Relaxed structures: R-3 CaSnF6(11-20) on P42/nmc HfO2(001)

2 cells of CaSnF6(11-20) on 7 of HfO2(001), with [2-201] along [120]; the film is strained by +2.3% and −4.4% in the plane and +2.7% along its normal. The learned potential PET-MAD placed the film on the substrate, for up to three pairs of terminations. DFT then relaxed up to 6 Å on each side of the interface, with the rest of the substrate held and the rest of the film rigid, and the same atoms of each slab alone.

The interface (14 Ca, 84 F, 49 Hf, 98 O and 14 Sn atoms), relaxed in r2SCAN+rVV10:
259
Lattice="3.5642 7.1284 0 -10.6927 3.5642 0 0 0 50.4" pbc="T T F"
O -8.937 3.572 6.545
O -5.373 3.572 6.545
O -1.809 3.572 6.545
O 1.755 3.572 6.545
O -5.373 7.136 6.545
O -1.809 7.136 6.545
O 1.755 7.136 6.545
Hf -5.369 1.789 7.49
Hf -1.805 1.789 7.49
Hf -8.933 5.354 7.49
Hf -5.369 5.354 7.49
Hf -1.805 5.354 7.49
Hf 1.76 5.354 7.49
Hf -5.369 8.918 7.49
O -3.586 1.791 8.423
O -0.021 1.791 8.423
O -7.15 5.355 8.423
O -3.586 5.355 8.423
O -0.021 5.355 8.423
O -7.15 8.92 8.423
O -3.586 8.92 8.423
O -8.932 3.571 9.154
O -5.367 3.571 9.154
O -1.803 3.571 9.154
O 1.761 3.571 9.154
O -5.367 7.135 9.154
O -1.803 7.135 9.154
O 1.761 7.135 9.154
Hf -7.152 3.565 10.128
Hf -3.588 3.565 10.128
Hf -0.024 3.565 10.128
Hf -7.152 7.129 10.128
Hf -3.588 7.129 10.128
Hf -0.024 7.129 10.128
Hf 3.541 7.129 10.128
O -3.569 1.783 11.126
O -0.004 1.783 11.126
O -7.133 5.347 11.126
O -3.569 5.347 11.126
O -0.004 5.347 11.126
O -7.133 8.911 11.126
O -3.569 8.911 11.126
O -8.909 3.564 11.724
O -5.345 3.564 11.724
O -1.78 3.564 11.724
O -8.909 7.129 11.724
O -5.345 7.129 11.724
O -1.78 7.129 11.724
O 1.784 7.129 11.724
Hf -5.346 1.782 12.738
Hf -1.782 1.782 12.738
Hf -8.911 5.346 12.738
Hf -5.346 5.346 12.738
Hf -1.782 5.346 12.738
Hf 1.782 5.346 12.738
Hf -5.346 8.911 12.738
O -3.564 1.782 13.776
O 0 1.782 13.776
O -7.128 5.346 13.776
O -3.564 5.346 13.776
O 0 5.346 13.776
O -7.128 8.911 13.776
O -3.564 8.911 13.776
O -8.911 3.564 14.275
O -5.346 3.564 14.275
O -1.782 3.564 14.275
O 1.782 3.564 14.275
O -5.346 7.128 14.275
O -1.782 7.128 14.275
O 1.782 7.128 14.275
Hf 0 0 15.314
Hf -7.128 3.564 15.314
Hf -3.564 3.564 15.314
Hf 0 3.564 15.314
Hf -7.128 7.128 15.314
Hf -3.564 7.128 15.314
Hf 0 7.128 15.314
O -3.564 1.782 16.352
O 0 1.782 16.352
O -7.128 5.346 16.352
O -3.564 5.346 16.352
O 0 5.346 16.352
O -7.128 8.911 16.352
O -3.564 8.911 16.352
O -8.911 3.564 16.852
O -5.346 3.564 16.852
O -1.782 3.564 16.852
O 1.782 3.564 16.852
O -5.346 7.128 16.852
O -1.782 7.128 16.852
O 1.782 7.128 16.852
Hf -5.346 1.782 17.89
Hf -1.782 1.782 17.89
Hf -8.911 5.346 17.89
Hf -5.346 5.346 17.89
Hf -1.782 5.346 17.89
Hf 1.782 5.346 17.89
Hf -5.346 8.911 17.89
O -0.005 1.803 18.912
O -7.12 5.311 18.902
O 0.004 5.312 18.937
O -3.563 5.378 18.926
O -7.141 8.929 18.902
O -3.561 8.882 18.881
O -3.563 1.771 18.958
O -8.911 3.571 19.431
O -1.796 3.56 19.406
O 1.761 7.15 19.425
O -5.334 3.548 19.482
O -8.889 7.132 19.481
O -5.358 7.123 19.487
O -1.771 7.108 19.508
Hf -0.003 0.026 20.432
Hf -3.546 3.447 20.468
Hf -7.141 3.621 20.486
Hf -0.002 3.611 20.476
Hf -3.568 7.058 20.513
Hf -7.12 7.207 20.496
Hf 0.01 7.186 20.514
O -3.537 8.897 21.388
O -6.937 8.971 21.423
O 0.13 1.787 21.465
O -3.665 5.202 21.524
O -7.224 5.44 21.457
O -0.083 5.415 21.542
O -3.77 1.765 21.609
O -1.704 3.448 21.89
O 1.844 7.138 21.971
O -8.813 3.594 22.095
O -5.619 3.624 22.178
O 1.745 3.751 22.194
O -1.997 7.045 22.194
O -5.334 7.135 22.194
Hf -1.954 5.149 22.992
Hf -8.721 5.434 23.027
Hf -2.203 8.902 23.016
Hf -1.389 1.781 23.12
Hf -5.605 8.985 23.099
Hf -5.275 5.362 23.176
Hf 1.436 5.548 23.206
O 0.267 2.132 24.028
O -3.841 8.709 24.012
O -7.009 5.783 24.131
O -7.417 8.783 24.056
O -2.555 3.044 24.21
O -0.37 5.374 24.186
O -3.522 5.639 24.168
F 1.452 7.4 24.369
F -8.885 3.701 24.549
F -5.217 3.523 24.678
F -1.075 8.205 24.747
Sn -3.659 2.737 25.791
Ca -1.963 6.278 25.994
Ca -7.307 7.331 25.956
F -5.788 8.967 26.29
F -0.41 0.574 26.399
Sn -9.212 3.786 26.538
F -8.771 5.709 26.495
F -2.949 4.336 26.689
F -2.602 1.576 26.946
F -7.328 3.529 26.946
F 1.834 4.977 27.022
F -5.047 2.234 27.1
F -3.739 6.998 27.09
F -0.604 6.019 27.715
F -0.161 3.302 28.015
F -6.382 7.118 27.993
F -5.131 4.808 28.209
F -9.705 3.727 28.435
Ca -1.022 1.333 28.634
Sn 0.745 4.913 28.667
Sn -4.668 6.617 28.8
Ca -6.311 3.035 28.864
F 1.57 6.577 29.311
F -4.084 8.432 29.303
F -3.018 5.885 29.568
F -8.577 7.471 29.649
F -2.619 2.451 29.84
F -7.756 4.32 29.994
F -0.368 4.827 30.284
F -5.592 6.458 30.522
F 0.226 1.538 30.631
F -5.083 3.395 30.693
F -1.033 7.844 30.729
F -6.275 9.54 30.821
Sn -3.677 2.296 31.497
Sn -9.023 4.078 31.497
Ca -1.894 5.861 31.496
Ca -7.241 7.643 31.496
F -2.238 1.208 32.29
F -7.584 2.99 32.29
F -2.851 3.932 32.254
F -8.198 5.714 32.254
F 1.844 5.237 32.513
F -3.502 7.019 32.513
F -4.741 2.029 33.138
F -10.087 3.811 33.138
F -0.048 3.335 33.397
F -5.394 5.117 33.397
F -0.663 6.056 33.361
F -6.009 7.838 33.361
Ca -1.003 1.405 34.153
Ca -6.35 3.188 34.153
Sn 0.779 4.969 34.154
Sn -4.568 6.752 34.154
F -3.129 5.663 34.947
F 1.604 6.605 34.91
F -8.475 7.445 34.947
F -3.742 8.387 34.91
F -2.611 2.563 35.17
F -7.957 4.346 35.17
F -0.285 4.702 35.795
F -5.632 6.484 35.795
F 0.228 1.601 36.018
F -5.118 3.383 36.018
F -0.939 7.79 36.054
F -6.285 9.572 36.054
Sn -3.677 2.296 36.81
Sn -9.023 4.078 36.81
Ca -1.894 5.861 36.81
Ca -7.241 7.643 36.81
F -2.238 1.208 37.604
F -7.584 2.99 37.604
F -2.851 3.932 37.567
F -8.198 5.714 37.567
F 1.776 5.156 37.819
F -3.57 6.939 37.819
F -4.783 2.062 38.426
F -10.129 3.844 38.426
F -0.733 6.035 38.735
F -6.079 7.817 38.735
F -0.138 3.326 38.813
F -5.484 5.108 38.813
Sn 0.733 4.95 39.467
Sn -4.613 6.732 39.467
Ca -1.04 1.379 39.582
Ca -6.386 3.161 39.582
F 1.613 6.544 40.206
F -3.733 8.326 40.206
F -3.164 5.674 40.296
F -8.511 7.456 40.296
F -2.642 2.618 40.488
F -7.988 4.4 40.488
F -0.22 4.821 41.213
F -5.566 6.604 41.213
F 0.329 1.653 41.32
F -5.017 3.435 41.32
F -1.009 7.833 41.405
F -6.355 9.615 41.405
Ca -1.9 5.941 42.031
Ca -7.246 7.723 42.031
Sn -3.627 2.335 42.213
Sn -8.974 4.117 42.213
F -2.157 1.187 42.699
F -7.504 2.969 42.699
F -2.816 4.084 42.859
F -8.162 5.866 42.859
F -4.658 1.958 43.794
F -10.004 3.74 43.794

The strained slab of R-3 CaSnF6(11-20) alone (14 Ca, 84 F and 14 Sn atoms), relaxed in r2SCAN+rVV10:
112
Lattice="3.5642 7.1284 0 -10.6927 3.5642 0 0 0 33.6" pbc="T T F"
F -2.453 1.108 7.216
F -8.587 4.814 7.245
F -5.056 2.327 7.492
F -6.523 9.614 8.235
F -0.958 6.704 8.336
Sn -3.757 1.438 8.573
Sn -9.205 4.157 8.936
Ca -7.426 7.681 8.891
F -0.118 1.723 9.016
F -2.873 3.204 9.124
F -7.632 3.091 9.449
Ca -1.85 5.082 9.479
F -8.227 5.782 9.686
F 1.582 5.122 9.836
F -3.542 6.486 9.758
F 1.024 7.783 9.948
F -4.964 1.725 10.152
F -5.951 7.621 10.479
F -9.93 3.614 10.713
F -5.471 4.895 10.712
F -0.397 3.686 10.837
F -0.776 6.175 11.138
Ca -0.955 1.442 11.263
Ca -6.389 2.941 11.324
Sn -4.612 6.505 11.416
Sn 0.787 5.113 11.659
F -3.723 8.128 12.058
F -3.166 5.421 12.228
F -8.474 7.451 12.199
F 1.819 6.625 12.307
F -2.571 2.479 12.487
F -7.861 4.206 12.522
F -5.683 6.426 13.046
F 0.281 1.56 13.216
F -5.115 3.269 13.211
F -0.136 4.715 13.34
F -0.931 7.745 13.415
F -6.245 9.508 13.418
Sn -3.676 2.277 14.11
Sn -9.022 4.059 14.11
Ca -1.894 5.842 14.109
Ca -7.24 7.624 14.109
F -2.237 1.188 14.904
F -7.583 2.97 14.904
F -2.851 3.913 14.867
F -8.197 5.695 14.867
F 1.845 5.217 15.127
F -3.501 6.999 15.127
F -4.74 2.01 15.751
F -10.086 3.792 15.751
F -0.047 3.315 16.01
F -5.394 5.098 16.01
F -0.662 6.037 15.974
F -6.009 7.819 15.974
Ca -1.003 1.386 16.766
Ca -6.349 3.168 16.766
Sn 0.779 4.95 16.767
Sn -4.567 6.732 16.767
F 1.605 6.586 17.524
F -3.742 8.368 17.524
F -3.128 5.644 17.561
F -8.475 7.426 17.561
F -2.61 2.544 17.784
F -7.957 4.326 17.784
F -0.285 4.683 18.408
F -5.631 6.465 18.408
F 0.229 1.581 18.631
F -5.118 3.364 18.631
F -0.938 7.771 18.667
F -6.285 9.553 18.667
Sn -3.676 2.277 19.424
Sn -9.022 4.059 19.424
Ca -1.894 5.842 19.423
Ca -7.24 7.624 19.423
F -2.237 1.188 20.218
F -7.583 2.97 20.218
F -2.851 3.913 20.18
F -8.197 5.695 20.18
F 1.777 5.137 20.432
F -3.57 6.919 20.432
F -4.782 2.043 21.039
F -10.129 3.825 21.039
F -0.732 6.016 21.348
F -6.079 7.798 21.348
F -0.137 3.307 21.427
F -5.483 5.089 21.427
Sn 0.734 4.931 22.08
Sn -4.612 6.713 22.08
Ca -1.039 1.359 22.195
Ca -6.385 3.141 22.195
F 1.614 6.524 22.819
F -3.733 8.306 22.819
F -3.163 5.654 22.91
F -8.51 7.437 22.91
F -2.641 2.598 23.102
F -7.987 4.38 23.102
F -0.219 4.802 23.826
F -5.566 6.584 23.826
F 0.33 1.634 23.933
F -5.016 3.416 23.933
F -1.008 7.814 24.018
F -6.354 9.596 24.018
Ca -1.899 5.922 24.644
Ca -7.246 7.704 24.644
Sn -3.627 2.316 24.826
Sn -8.973 4.098 24.826
F -2.157 1.167 25.313
F -7.503 2.95 25.313
F -2.815 4.065 25.472
F -8.161 5.847 25.472
F -4.657 1.939 26.407
F -10.004 3.721 26.407
